Relaxed crystal structures

InAlO2 (R-3m), relaxed in r2SCAN+rVV10:
{"group": "R-3m", "cell": {"a": 2.89, "c": 19.28}, "sites": [["In", "3a", 0, 0, 0], ["Al", "3b", 0, 0, 0.5], ["O", "6c", 0, 0, 0.1169]]}

RbInBr2 (R-3m), relaxed in r2SCAN+rVV10:
{"group": "R-3m", "cell": {"a": 4.76, "c": 23.147}, "sites": [["Rb", "3a", 0, 0, 0], ["In", "3b", 0, 0, 0.5], ["Br", "6c", 0, 0, 0.2472]]}
